Relaxed structures from a DFT study of B on C's site in SiC (P63mc); 4H polytype, quasi-cubic (k) C site

They can include metastable forms, forms that only their symmetry keeps from distorting, and reference structures, such as a clean host or a free molecule. Many lattices were held, and may come from another functional.

A supercell with the defect (1 B, 35 C and 36 Si atoms, charge -1), relaxed in r2SCAN:
72
Lattice="9.228 0 0 4.614 7.9917 0 0 0 10.0714" pbc="T T T"
Si 3.067 0.002 0.006
Si 6.154 0.002 0.006
Si 1.536 2.655 0.006
Si 4.611 2.662 0.006
Si 7.686 2.655 0.006
Si 3.079 5.328 0.006
Si 6.143 5.328 0.006
Si 9.225 5.326 0.005
B 0 -0.001 1.891
C 4.614 2.663 1.892
C 7.682 2.682 1.89
C 10.774 2.682 1.89
C 6.164 5.311 1.89
C 9.228 5.327 1.89
C 12.292 5.311 1.89
C 7.71 7.989 1.89
C 10.746 7.989 1.89
Si 3.073 1.775 2.515
Si 6.16 1.775 2.515
Si 9.231 1.792 2.524
Si 4.617 4.448 2.515
Si 7.688 4.439 2.513
Si 10.773 4.439 2.513
Si 6.167 7.098 2.524
Si 9.231 7.11 2.513
Si 12.294 7.098 2.524
C 3.08 1.781 4.414
C 6.16 1.781 4.414
C 9.234 1.801 4.434
C 4.62 4.448 4.414
C 7.697 4.446 4.41
C 10.772 4.446 4.41
C 6.175 7.1 4.434
C 9.234 7.109 4.41
C 12.294 7.1 4.434
Si 0.003 0.003 5.015
Si 4.617 2.667 5.033
Si 7.697 2.671 5.038
Si 10.766 2.671 5.038
Si 6.16 5.332 5.038
Si 9.231 5.331 5.032
Si 12.302 5.332 5.038
Si 7.695 7.99 5.038
Si 10.767 7.99 5.038
C 0.001 0 6.914
C 3.083 0 6.923
C 6.147 0 6.923
C 1.542 2.669 6.923
C 4.615 2.664 6.923
C 7.688 2.669 6.923
C 3.074 5.322 6.923
C 6.156 5.322 6.923
C 9.229 5.328 6.924
Si 1.539 0.887 7.546
Si 7.685 0.887 7.546
Si 4.612 6.21 7.546
Si 4.612 0.886 7.561
Si 3.075 3.549 7.561
Si 6.15 3.549 7.561
Si 9.226 3.548 7.557
Si 7.687 6.214 7.557
Si 10.765 6.214 7.557
C 1.543 0.889 9.421
C 7.673 0.889 9.421
C 9.222 3.546 9.449
C 4.608 6.198 9.421
C 7.683 6.211 9.449
C 10.761 6.211 9.449
C 4.608 0.883 9.45
C 3.07 3.546 9.45
C 6.146 3.546 9.45
Si 13.839 7.989 10.056

A supercell with the defect (1 B, 127 C and 128 Si atoms, charge -1), relaxed in r2SCAN:
256
Lattice="12.304 0 0 6.152 10.6556 0 0 0 20.1428" pbc="T T T"
Si 3.07 0.003 0.005
Si 6.151 0.001 0.002
Si 9.232 0.002 0.005
Si 1.537 2.657 0.005
Si 4.612 2.663 0.001
Si 7.691 2.662 0.001
Si 10.765 2.656 0.005
Si 3.076 5.326 0.002
Si 6.151 5.329 0.001
Si 9.226 5.326 0.003
Si 12.303 5.324 0.003
Si 4.618 7.994 0.005
Si 7.683 7.994 0.005
Si 10.763 7.992 0.003
Si 13.843 7.992 0.003
B -0.001 -0.001 1.892
C 4.615 2.664 1.889
C 7.69 2.664 1.889
C 10.754 2.688 1.89
C 13.854 2.689 1.89
C 6.152 5.328 1.889
C 9.229 5.328 1.889
C 12.304 5.329 1.89
C 15.379 5.328 1.888
C 7.705 7.969 1.89
C 10.767 7.99 1.89
C 13.84 7.99 1.89
C 16.902 7.968 1.89
C 9.257 10.654 1.89
C 12.304 10.654 1.888
C 15.351 10.653 1.89
Si 3.072 1.774 2.516
Si 6.153 1.776 2.516
Si 9.235 1.773 2.516
Si 12.306 1.795 2.525
Si 4.614 4.441 2.516
Si 7.692 4.441 2.515
Si 10.761 4.443 2.516
Si 13.848 4.443 2.516
Si 6.153 7.111 2.516
Si 9.228 7.098 2.516
Si 12.304 7.104 2.517
Si 15.381 7.098 2.516
Si 7.708 9.76 2.525
Si 10.772 9.771 2.516
Si 13.837 9.771 2.516
Si 16.901 9.758 2.525
C 3.076 1.777 4.416
C 6.154 1.778 4.413
C 9.232 1.776 4.416
C 12.306 1.798 4.437
C 4.616 4.442 4.413
C 7.692 4.442 4.413
C 10.767 4.444 4.415
C 13.845 4.444 4.415
C 6.154 7.108 4.416
C 9.232 7.103 4.415
C 12.306 7.105 4.413
C 15.38 7.103 4.415
C 7.71 9.759 4.437
C 10.771 9.769 4.415
C 13.841 9.769 4.415
C 16.902 9.759 4.437
Si 0.001 0.001 5.013
Si 6.153 0 5.035
Si 4.613 2.663 5.032
Si 7.694 2.663 5.032
Si 10.77 2.667 5.039
Si 13.84 2.667 5.039
Si 3.076 5.329 5.035
Si 6.153 5.332 5.032
Si 9.23 5.329 5.034
Si 12.305 5.328 5.033
Si 7.695 7.994 5.039
Si 10.767 7.993 5.033
Si 13.843 7.993 5.033
Si 16.915 7.994 5.039
Si 9.23 10.653 5.039
Si 15.38 10.653 5.039
C 0 0 6.92
C 3.08 0.002 6.931
C 6.152 0.001 6.926
C 9.224 0.002 6.931
C 1.542 2.666 6.931
C 4.615 2.664 6.925
C 7.69 2.664 6.925
C 10.763 2.666 6.931
C 3.077 5.327 6.926
C 6.152 5.327 6.925
C 9.227 5.327 6.926
C 12.304 5.328 6.925
C 4.614 7.988 6.931
C 7.691 7.988 6.931
C 10.766 7.992 6.925
C 13.842 7.992 6.925
Si 1.536 0.886 7.551
Si 4.614 0.888 7.555
Si 7.689 0.888 7.555
Si 10.767 0.886 7.551
Si 3.076 3.551 7.555
Si 6.151 3.551 7.552
Si 9.227 3.551 7.555
Si 12.303 3.55 7.554
Si 4.614 6.214 7.555
Si 7.689 6.215 7.555
Si 10.765 6.215 7.552
Si 13.842 6.215 7.552
Si 6.151 8.881 7.551
Si 9.227 8.879 7.554
Si 12.303 8.879 7.552
Si 15.38 8.879 7.554
C 1.536 0.886 9.448
C 10.764 0.886 9.449
C 6.15 3.55 9.448
C 12.302 3.55 9.449
C 10.764 6.214 9.448
C 13.84 6.214 9.448
C 6.15 8.878 9.449
C 9.226 8.878 9.449
C 12.302 8.878 9.448
C 15.378 8.878 9.449
C 4.613 0.887 9.45
C 7.687 0.887 9.45
C 3.075 3.55 9.45
C 9.225 3.55 9.45
C 4.613 6.213 9.45
C 7.688 6.213 9.45
Si -0.001 -0.001 10.07
Si 3.075 0 10.07
Si 6.151 0 10.071
Si 9.227 0 10.07
Si 1.537 2.663 10.07
Si 4.614 2.663 10.072
Si 7.688 2.663 10.072
Si 10.765 2.663 10.07
Si 3.076 5.327 10.071
Si 6.151 5.326 10.072
Si 9.227 5.327 10.071
Si 12.303 5.327 10.07
Si 4.613 7.991 10.07
Si 7.689 7.991 10.07
Si 10.765 7.991 10.07
Si 13.841 7.991 10.07
C 0 0 11.957
C 3.076 0 11.958
C 6.152 0 11.959
C 9.227 0 11.958
C 1.538 2.664 11.958
C 4.614 2.664 11.96
C 7.689 2.664 11.96
C 10.766 2.664 11.958
C 3.076 5.328 11.959
C 6.152 5.327 11.96
C 9.228 5.328 11.959
C 12.304 5.328 11.958
C 4.614 7.991 11.958
C 7.69 7.991 11.958
C 10.766 7.991 11.958
C 13.841 7.991 11.958
Si 3.077 1.777 12.59
Si 6.153 1.776 12.591
Si 9.229 1.777 12.59
Si 12.305 1.776 12.589
Si 4.615 4.441 12.591
Si 7.691 4.441 12.591
Si 10.767 4.441 12.589
Si 13.843 4.441 12.589
Si 6.153 7.104 12.59
Si 9.229 7.104 12.589
Si 12.305 7.104 12.59
Si 15.38 7.104 12.589
Si 7.691 9.768 12.589
Si 10.767 9.768 12.589
Si 13.842 9.768 12.589
Si 16.919 9.768 12.589
C 3.078 1.778 14.481
C 6.154 1.777 14.483
C 9.23 1.778 14.481
C 12.306 1.778 14.479
C 4.616 4.442 14.483
C 7.692 4.442 14.483
C 10.768 4.443 14.48
C 13.844 4.443 14.48
C 6.154 7.105 14.481
C 9.231 7.105 14.48
C 12.306 7.105 14.483
C 15.381 7.105 14.48
C 7.693 9.769 14.479
C 10.769 9.768 14.48
C 13.843 9.768 14.48
C 16.92 9.769 14.479
Si 0.001 0.001 15.107
Si 3.078 0 15.106
Si 6.153 0 15.108
Si 9.228 0 15.106
Si 1.539 2.666 15.106
Si 4.615 2.665 15.109
Si 7.692 2.665 15.109
Si 10.768 2.666 15.106
Si 3.076 5.329 15.108
Si 6.153 5.329 15.109
Si 9.23 5.329 15.108
Si 12.305 5.329 15.109
Si 4.613 7.992 15.106
Si 7.693 7.992 15.106
Si 10.767 7.992 15.109
Si 13.843 7.992 15.109
C 0 0 16.987
C 6.152 0 16.993
C 4.614 2.664 16.993
C 7.69 2.664 16.993
C 10.766 2.667 16.986
C 13.842 2.667 16.986
C 3.076 5.328 16.993
C 6.152 5.328 16.993
C 9.229 5.328 16.993
C 12.304 5.328 16.994
C 7.693 7.99 16.986
C 10.766 7.992 16.994
C 13.842 7.992 16.994
C 16.915 7.99 16.986
C 9.231 10.654 16.986
C 15.377 10.654 16.986
Si 1.542 0.89 17.619
Si 4.613 0.887 17.627
Si 7.69 0.887 17.627
Si 10.761 0.89 17.619
Si 12.303 3.549 17.627
Si 3.074 3.551 17.627
Si 6.152 3.551 17.628
Si 9.229 3.551 17.628
Si 4.613 6.216 17.627
Si 7.69 6.216 17.628
Si 10.765 6.215 17.628
Si 13.841 6.215 17.628
Si 6.151 8.874 17.62
Si 9.226 8.88 17.627
Si 12.303 8.879 17.628
Si 15.381 8.88 17.627
C 1.548 0.893 19.492
C 4.613 0.886 19.517
C 7.687 0.886 19.517
C 10.752 0.893 19.492
C 12.302 3.549 19.519
C 3.074 3.551 19.517
C 6.15 3.55 19.519
C 9.226 3.551 19.517
C 4.611 6.213 19.517
C 7.689 6.213 19.517
C 10.764 6.214 19.52
C 13.84 6.214 19.52
C 6.15 8.864 19.492
C 9.225 8.879 19.519
C 12.302 8.878 19.52
C 15.379 8.878 19.519
Si -0.001 -0.001 20.127

A supercell with the defect (1 B, 35 C and 36 Si atoms, charge -1), relaxed in HSE06 with r2SCAN's correction to the forces for the k-mesh:
72
Lattice="9.2062 0 0 4.6031 7.9728 0 0 0 10.0483" pbc="T T T"
Si 3.06 0.002 0.006
Si 6.14 0.002 0.006
Si 1.532 2.648 0.006
Si 7.668 2.648 0.006
Si 4.6 2.655 0.006
Si 3.072 5.316 0.006
Si 6.128 5.316 0.006
Si 9.203 5.313 0.005
B 0 -0.001 1.886
C 4.603 2.657 1.889
C 7.664 2.675 1.886
C 10.748 2.675 1.886
C 6.15 5.299 1.886
C 9.206 5.314 1.886
C 12.263 5.299 1.886
C 7.692 7.969 1.886
C 10.721 7.97 1.886
Si 3.066 1.77 2.509
Si 6.146 1.77 2.509
Si 9.209 1.79 2.52
Si 4.606 4.437 2.509
Si 7.671 4.429 2.507
Si 10.747 4.429 2.507
Si 6.154 7.081 2.52
Si 9.209 7.093 2.507
Si 12.264 7.081 2.52
C 3.073 1.776 4.404
C 6.146 1.776 4.404
C 9.212 1.797 4.424
C 4.609 4.437 4.404
C 7.679 4.436 4.4
C 10.746 4.436 4.4
C 6.161 7.083 4.424
C 9.213 7.092 4.4
C 12.265 7.083 4.424
Si 0.003 0.003 5.002
Si 4.606 2.661 5.021
Si 7.678 2.665 5.026
Si 10.741 2.665 5.026
Si 6.146 5.319 5.026
Si 9.209 5.318 5.02
Si 12.273 5.319 5.026
Si 7.677 7.971 5.026
Si 10.741 7.971 5.026
C 0.001 0 6.897
C 3.076 0 6.907
C 6.132 0 6.907
C 1.539 2.663 6.907
C 4.604 2.657 6.908
C 7.67 2.663 6.907
C 3.067 5.31 6.907
C 6.141 5.31 6.907
C 9.207 5.315 6.908
Si 1.535 0.885 7.528
Si 4.601 0.884 7.544
Si 7.667 0.885 7.528
Si 3.068 3.541 7.544
Si 6.135 3.541 7.544
Si 9.204 3.539 7.539
Si 4.601 6.195 7.528
Si 7.669 6.199 7.539
Si 10.74 6.199 7.539
C 1.539 0.887 9.398
C 4.597 0.881 9.429
C 7.655 0.887 9.398
C 3.063 3.538 9.429
C 6.131 3.538 9.429
C 9.2 3.538 9.428
C 4.597 6.183 9.398
C 7.665 6.196 9.428
C 10.735 6.196 9.428
Si 13.806 7.971 10.03

A supercell with the defect (1 B, 35 C and 36 Si atoms, charge -1), relaxed in PBEsol with r2SCAN's correction to the forces for the k-mesh:
72
Lattice="9.2371 0 0 4.6185 7.9995 0 0 0 10.0796" pbc="T T T"
Si 3.069 0.002 0.006
Si 6.16 0.002 0.006
Si 1.536 2.657 0.006
Si 4.615 2.664 0.007
Si 7.694 2.657 0.006
Si 3.082 5.334 0.006
Si 6.148 5.334 0.006
Si 9.234 5.331 0.005
B 0.001 -0.001 1.893
C 4.619 2.666 1.895
C 7.69 2.684 1.892
C 10.784 2.684 1.892
C 6.17 5.317 1.892
C 9.237 5.332 1.891
C 12.305 5.317 1.892
C 7.717 7.996 1.892
C 10.757 7.996 1.892
Si 3.076 1.776 2.517
Si 6.166 1.776 2.517
Si 9.24 1.796 2.527
Si 7.696 4.443 2.515
Si 10.784 4.444 2.515
Si 4.621 4.452 2.517
Si 6.175 7.104 2.527
Si 9.24 7.117 2.515
Si 12.305 7.104 2.527
C 3.084 1.783 4.418
C 6.167 1.783 4.418
C 9.243 1.803 4.437
C 4.625 4.453 4.418
C 7.705 4.451 4.413
C 10.782 4.451 4.413
C 6.181 7.108 4.437
C 9.244 7.116 4.413
C 12.306 7.107 4.437
Si 0.003 0.004 5.017
Si 4.622 2.67 5.037
Si 7.704 2.675 5.042
Si 10.777 2.675 5.042
Si 6.167 5.337 5.042
Si 9.24 5.337 5.036
Si 12.314 5.337 5.042
Si 7.703 7.998 5.042
Si 10.777 7.998 5.042
C 0.001 0 6.918
C 3.086 0 6.929
C 6.153 0 6.929
C 1.544 2.671 6.929
C 4.619 2.666 6.929
C 7.695 2.671 6.929
C 3.077 5.327 6.929
C 6.162 5.327 6.928
C 9.238 5.333 6.93
Si 1.541 0.888 7.551
Si 4.617 0.887 7.568
Si 7.693 0.888 7.551
Si 3.078 3.552 7.568
Si 6.155 3.552 7.568
Si 9.235 3.551 7.563
Si 4.617 6.216 7.551
Si 7.694 6.22 7.563
Si 10.776 6.22 7.563
C 1.543 0.89 9.428
C 7.68 0.889 9.428
C 4.612 6.204 9.428
C 4.612 0.884 9.459
C 3.073 3.55 9.459
C 6.151 3.55 9.459
C 9.23 3.549 9.457
C 7.69 6.217 9.457
C 10.771 6.217 9.457
Si 13.852 7.997 10.062
